Relaxed surfaces of MnCo2Ga (Fm-3m)

Miller indices refer to the conventional cell with roughly a = 5.7 Å. A slab's termination, or an adsorbate's site, needn't be the most stable one. Unless it was free, the lattice is the bulk crystal's, which may come from another functional.

A (110) slab (10 Co, 5 Ga and 5 Mn atoms, net moment 24 μB), relaxed in RPBE:
20
Lattice="4.0791 0 0 0 5.7688 0 0 0 22.4383" pbc="T T F"
Ga 0 2.884 7.039
Mn 0 0 7.141
Co 2.04 1.498 7.194
Co 2.04 4.27 7.194
Ga 2.04 0 9.18
Co 0 1.456 9.172
Mn 2.04 2.884 9.178
Co 0 4.313 9.172
Mn 0 0 11.219
Co 2.04 1.44 11.219
Ga 0 2.884 11.219
Co 2.04 4.329 11.219
Ga 2.04 0 13.259
Co 0 1.456 13.266
Mn 2.04 2.884 13.26
Co 0 4.313 13.266
Co 2.04 1.498 15.244
Co 2.04 4.27 15.244
Mn 0 0 15.297
Ga 0 2.884 15.4

A (110) slab with H added as an adsorbate (20 Co, 10 Ga, 1 H and 10 Mn atoms, net moment 48.3 μB), relaxed in RPBE with the first 24 atoms held:
41
Lattice="4.0791 5.7688 0 -4.0791 5.7688 0 0 0 22.4383" pbc="T T F"
Ga 0 2.884 5.789
Ga 0 8.653 5.789
Mn 0 0 5.891
Co -2.04 4.27 5.944
Co 2.04 4.27 5.944
Mn 0 5.769 5.891
Co -2.04 7.267 5.944
Co 2.04 7.267 5.944
Co 0 1.456 7.922
Mn -2.04 2.884 7.928
Mn 2.04 2.884 7.928
Co 0 4.313 7.922
Ga -2.04 5.769 7.93
Ga 2.04 5.769 7.93
Co 0 7.225 7.922
Co 0 10.082 7.922
Mn 0 0 9.969
Ga 0 2.884 9.969
Co -2.04 4.329 9.969
Co 2.04 4.329 9.969
Mn 0 5.769 9.969
Co -2.04 7.208 9.969
Co 2.04 7.208 9.969
Ga 0 8.653 9.969
Co 0.001 1.45 12.011
Mn 2.04 2.889 12.01
Co -0.001 4.319 12.011
Ga -2.04 5.769 12.021
Ga 2.04 5.769 12.001
Co -0.001 7.218 12.011
Mn 2.04 8.648 12.01
Co 0.001 10.088 12.011
Co -2.04 4.26 14.007
Co 2.04 4.266 14.04
Co -2.04 7.278 14.007
Co 2.04 7.272 14.04
Ga 0 2.884 14.12
Mn -4.068 5.769 14.066
Mn -0.011 5.769 14.066
Ga 0 8.653 14.12
H 2.04 5.769 14.884

A (110) slab with S added as an adsorbate (20 Co, 10 Ga, 10 Mn and 1 S atoms, net moment 47.3 μB), relaxed in RPBE with the first 24 atoms held:
41
Lattice="4.0791 5.7688 0 -4.0791 5.7688 0 0 0 22.4383" pbc="T T F"
Ga 0 2.884 5.789
Ga 0 8.653 5.789
Mn 0 0 5.891
Co -2.04 4.27 5.944
Co 2.04 4.27 5.944
Mn 0 5.769 5.891
Co -2.04 7.267 5.944
Co 2.04 7.267 5.944
Co 0 1.456 7.922
Mn -2.04 2.884 7.928
Mn 2.04 2.884 7.928
Co 0 4.313 7.922
Ga -2.04 5.769 7.93
Ga 2.04 5.769 7.93
Co 0 7.225 7.922
Co 0 10.082 7.922
Mn 0 0 9.969
Ga 0 2.884 9.969
Co -2.04 4.329 9.969
Co 2.04 4.329 9.969
Mn 0 5.769 9.969
Co -2.04 7.208 9.969
Co 2.04 7.208 9.969
Ga 0 8.653 9.969
Co -0.008 1.442 12.021
Mn -2.04 2.899 11.993
Co 0.008 4.326 12.021
Ga -2.04 5.769 12.015
Ga 2.04 5.769 12.008
Co 0.008 7.211 12.021
Mn -2.04 8.638 11.993
Co -0.008 10.095 12.021
Co 2.04 4.231 14.036
Co -2.04 4.278 13.985
Co -2.04 7.26 13.985
Co 2.04 7.307 14.036
Ga 0 2.884 14.108
Mn 0.005 5.769 14.135
Mn 4.074 5.769 14.135
Ga 0 8.653 14.108
S 2.04 5.769 15.58

A (110) slab (20 Co, 10 Ga and 10 Mn atoms, net moment 48 μB), relaxed in RPBE with the first 24 atoms held:
40
Lattice="4.0791 5.7688 0 -4.0791 5.7688 0 0 0 22.4383" pbc="T T F"
Ga 0 2.884 5.789
Ga 0 8.653 5.789
Mn 0 0 5.891
Co -2.04 4.27 5.944
Co 2.04 4.27 5.944
Mn 0 5.769 5.891
Co -2.04 7.267 5.944
Co 2.04 7.267 5.944
Co 0 1.456 7.922
Mn -2.04 2.884 7.928
Mn 2.04 2.884 7.928
Co 0 4.313 7.922
Ga -2.04 5.769 7.93
Ga 2.04 5.769 7.93
Co 0 7.225 7.922
Co 0 10.082 7.922
Mn 0 0 9.969
Ga 0 2.884 9.969
Co -2.04 4.329 9.969
Co 2.04 4.329 9.969
Mn 0 5.769 9.969
Co -2.04 7.208 9.969
Co 2.04 7.208 9.969
Ga 0 8.653 9.969
Co 0 1.457 12.016
Mn -2.04 2.884 12.009
Mn 2.04 2.884 12.009
Co 0 4.312 12.016
Ga -2.04 5.769 12.009
Ga 2.04 5.769 12.01
Co 0 7.226 12.016
Co 0 10.081 12.016
Mn 0 0 14.046
Co -2.04 4.27 13.993
Co 2.04 4.27 13.993
Mn 0 5.769 14.046
Co -2.04 7.267 13.993
Co 2.04 7.268 13.993
Ga 0 2.884 14.148
Ga 0 8.653 14.148
